Relaxed structures from a DFT study of cyclo[CCCCHCHCH] adsorbed on Al-terminated Al3Ti(110)

They can include metastable forms and reference structures, such as a clean host or a free molecule. Learned potentials proposed many of the starting structures, and made any amorphous part.

A slab (Al66C6H3Ti18), relaxed in rev-vdW-DF2 with the first 48 atoms held:
93
Lattice="10.842 0 0 -2.7105 12.9145 0 0 0 25" pbc="T T F"
Al 1.355 2.152 6
Al 4.066 2.152 6
Al 6.776 2.152 6
Al 9.487 2.152 6
Al -1.355 6.457 6
Al 1.355 6.457 6
Al 4.066 6.457 6
Al 6.776 6.457 6
Al -1.355 10.762 6
Al 1.355 10.762 6
Al 4.066 10.762 6
Al 6.776 10.762 6
Al 0 0 7.355
Ti 2.711 0 7.355
Al 5.421 0 7.355
Ti 8.132 0 7.355
Ti 0 4.305 7.355
Al 2.71 4.305 7.355
Ti 5.421 4.305 7.355
Al 8.132 4.305 7.355
Al 0 8.61 7.355
Ti 2.711 8.61 7.355
Al 5.421 8.61 7.355
Ti 8.131 8.61 7.355
Al 1.355 2.152 8.71
Al 4.066 2.152 8.71
Al 6.776 2.152 8.71
Al 9.487 2.152 8.71
Al -1.355 6.457 8.71
Al 1.355 6.457 8.71
Al 4.066 6.457 8.71
Al 6.776 6.457 8.71
Al -1.355 10.762 8.71
Al 1.355 10.762 8.71
Al 4.066 10.762 8.71
Al 6.776 10.762 8.71
Ti 0 0 10.066
Al 2.711 0 10.066
Ti 5.421 0 10.066
Al 8.132 0 10.066
Al 0 4.305 10.066
Ti 2.71 4.305 10.066
Al 5.421 4.305 10.066
Ti 8.132 4.305 10.066
Ti 0 8.61 10.066
Al 2.711 8.61 10.066
Ti 5.421 8.61 10.066
Al 8.131 8.61 10.066
Al 1.35 2.154 11.409
Al 4.071 2.154 11.407
Al 6.789 2.16 11.448
Al 9.475 2.16 11.45
Al -1.353 6.453 11.405
Al 1.356 6.458 11.409
Al 4.068 6.462 11.407
Al 6.773 6.457 11.405
Al 4.075 10.744 11.408
Al 6.768 10.742 11.406
Al -1.363 10.768 11.414
Al 1.363 10.769 11.415
Ti 2.712 0.009 12.758
Ti 0.008 4.301 12.78
Ti 5.415 4.302 12.78
Ti 2.711 8.618 12.801
Ti 8.132 8.601 12.807
Ti 5.422 12.895 12.768
Al 0.035 0.021 12.881
Al 5.388 0.017 12.88
Al 8.132 4.298 12.882
Al 2.712 4.306 12.974
Al 0.001 8.607 12.989
Al 5.421 8.645 12.983
Al 1.375 2.14 14.067
Al 4.051 2.139 14.063
Al -1.351 6.44 14.062
Al 6.768 6.44 14.06
Al 1.358 6.453 14.06
Al 4.071 6.452 14.058
Al -1.332 10.787 14.069
Al 1.331 10.787 14.069
Al 3.988 10.767 14.057
Al 6.858 10.766 14.055
Al 6.724 2.272 14.222
Al 9.544 2.27 14.22
C 8.13 0.594 14.701
C 5.422 12.084 15.052
C 8.136 1.669 15.633
C 5.433 11.846 16.444
H 5.437 10.818 16.822
C 8.146 1.322 17.025
C 5.44 12.905 17.398
H 8.152 2.105 17.787
H 5.449 12.64 18.457

A slab (Al66C6H3Ti18), relaxed in rev-vdW-DF2 with the first 48 atoms held:
93
Lattice="10.842 0 0 -2.7105 12.9145 0 0 0 25" pbc="T T F"
Al 1.355 2.152 6
Al 4.066 2.152 6
Al 6.776 2.152 6
Al 9.487 2.152 6
Al -1.355 6.457 6
Al 1.355 6.457 6
Al 4.066 6.457 6
Al 6.776 6.457 6
Al -1.355 10.762 6
Al 1.355 10.762 6
Al 4.066 10.762 6
Al 6.776 10.762 6
Al 0 0 7.355
Ti 2.711 0 7.355
Al 5.421 0 7.355
Ti 8.132 0 7.355
Ti 0 4.305 7.355
Al 2.71 4.305 7.355
Ti 5.421 4.305 7.355
Al 8.132 4.305 7.355
Al 0 8.61 7.355
Ti 2.711 8.61 7.355
Al 5.421 8.61 7.355
Ti 8.131 8.61 7.355
Al 1.355 2.152 8.71
Al 4.066 2.152 8.71
Al 6.776 2.152 8.71
Al 9.487 2.152 8.71
Al -1.355 6.457 8.71
Al 1.355 6.457 8.71
Al 4.066 6.457 8.71
Al 6.776 6.457 8.71
Al -1.355 10.762 8.71
Al 1.355 10.762 8.71
Al 4.066 10.762 8.71
Al 6.776 10.762 8.71
Ti 0 0 10.066
Al 2.711 0 10.066
Ti 5.421 0 10.066
Al 8.132 0 10.066
Al 0 4.305 10.066
Ti 2.71 4.305 10.066
Al 5.421 4.305 10.066
Ti 8.132 4.305 10.066
Ti 0 8.61 10.066
Al 2.711 8.61 10.066
Ti 5.421 8.61 10.066
Al 8.131 8.61 10.066
Al 1.365 2.134 11.402
Al 9.491 2.148 11.407
Al 4.075 2.153 11.412
Al 6.78 2.155 11.406
Al 1.361 6.449 11.382
Al 4.075 6.457 11.393
Al 6.8 6.48 11.423
Al -1.369 10.769 11.389
Al 1.337 10.751 11.41
Al 4.055 10.766 11.393
Al 6.776 10.759 11.424
Al -1.349 6.47 11.52
Ti 0.057 4.273 12.76
Ti 5.455 4.34 12.806
Ti 2.691 8.596 12.753
Al 5.351 8.634 12.793
Ti 8.11 8.628 12.785
Ti 0.015 12.902 12.791
Ti 5.423 12.907 12.798
Al 8.146 4.348 12.943
Al 0.013 8.564 12.922
Al 5.431 0.02 12.973
Al 2.762 4.278 12.957
Al 8.141 12.841 13.001
Al 1.385 2.133 14.05
Al 1.44 6.428 14.02
Al 4.087 6.482 14.047
Al -1.26 10.727 14.046
Al 4.01 10.752 14.048
Al 4.095 2.152 14.073
Al 6.807 2.162 14.059
Al 9.523 2.155 14.055
Al 6.756 6.591 14.104
Al 6.634 10.745 14.093
Al 1.382 10.755 14.055
Al -1.155 6.034 14.35
C 7.952 8.067 14.989
C 7.806 9.488 15.173
C 9.009 7.369 15.639
C 8.63 10.096 16.19
H 8.492 11.156 16.439
C -1.131 7.983 16.696
C -1.357 9.324 16.997
H -0.354 7.432 17.234
H -0.815 9.807 17.815

A slab (Al66C6H3Ti18), relaxed in rev-vdW-DF2 with the first 48 atoms held:
93
Lattice="10.842 0 0 -2.7105 12.9145 0 0 0 25" pbc="T T F"
Al 1.355 2.152 6
Al 4.066 2.152 6
Al 6.776 2.152 6
Al 9.487 2.152 6
Al -1.355 6.457 6
Al 1.355 6.457 6
Al 4.066 6.457 6
Al 6.776 6.457 6
Al -1.355 10.762 6
Al 1.355 10.762 6
Al 4.066 10.762 6
Al 6.776 10.762 6
Al 0 0 7.355
Ti 2.711 0 7.355
Al 5.421 0 7.355
Ti 8.132 0 7.355
Ti 0 4.305 7.355
Al 2.71 4.305 7.355
Ti 5.421 4.305 7.355
Al 8.132 4.305 7.355
Al 0 8.61 7.355
Ti 2.711 8.61 7.355
Al 5.421 8.61 7.355
Ti 8.131 8.61 7.355
Al 1.355 2.152 8.71
Al 4.066 2.152 8.71
Al 6.776 2.152 8.71
Al 9.487 2.152 8.71
Al -1.355 6.457 8.71
Al 1.355 6.457 8.71
Al 4.066 6.457 8.71
Al 6.776 6.457 8.71
Al -1.355 10.762 8.71
Al 1.355 10.762 8.71
Al 4.066 10.762 8.71
Al 6.776 10.762 8.71
Ti 0 0 10.066
Al 2.711 0 10.066
Ti 5.421 0 10.066
Al 8.132 0 10.066
Al 0 4.305 10.066
Ti 2.71 4.305 10.066
Al 5.421 4.305 10.066
Ti 8.132 4.305 10.066
Ti 0 8.61 10.066
Al 2.711 8.61 10.066
Ti 5.421 8.61 10.066
Al 8.131 8.61 10.066
Al 1.353 2.154 11.41
Al 4.065 2.155 11.39
Al 9.482 2.162 11.375
Al 1.341 6.447 11.399
Al 4.051 6.464 11.392
Al 6.775 6.457 11.403
Al 9.484 6.462 11.408
Al -1.357 10.76 11.41
Al 1.354 10.761 11.388
Al 6.77 10.753 11.376
Al 6.783 2.161 11.491
Al 4.07 10.756 11.489
Ti 8.188 0.001 12.728
Ti 2.671 8.578 12.748
Ti 2.77 -0.001 12.807
Ti -0.016 4.294 12.791
Ti 5.385 4.348 12.761
Ti 8.118 8.61 12.801
Al 2.678 4.318 12.942
Al 8.141 4.364 12.858
Al -0.028 8.582 12.943
Al 5.428 8.562 12.851
Al -2.653 12.912 12.912
Al 2.768 12.913 13.089
Al 4.023 2.189 14.034
Al 9.528 2.152 14.005
Al 1.308 10.718 14.031
Al 6.822 10.764 14.012
Al 1.372 2.146 14.067
Al 1.315 6.443 14.051
Al 4.016 6.465 14.053
Al 6.747 6.45 14.074
Al 9.466 6.468 14.074
Al -1.337 10.762 14.063
Al 6.627 2.687 14.308
Al 3.91 10.216 14.314
C 4.479 12.909 14.577
C 7.72 1.24 15.081
C 5.001 11.664 15.086
C 8.687 1.209 16.16
C 5.972 11.69 16.16
H 8.955 2.14 16.668
H 6.233 10.758 16.671
C 6.422 12.907 16.689
H 7.107 12.906 17.539
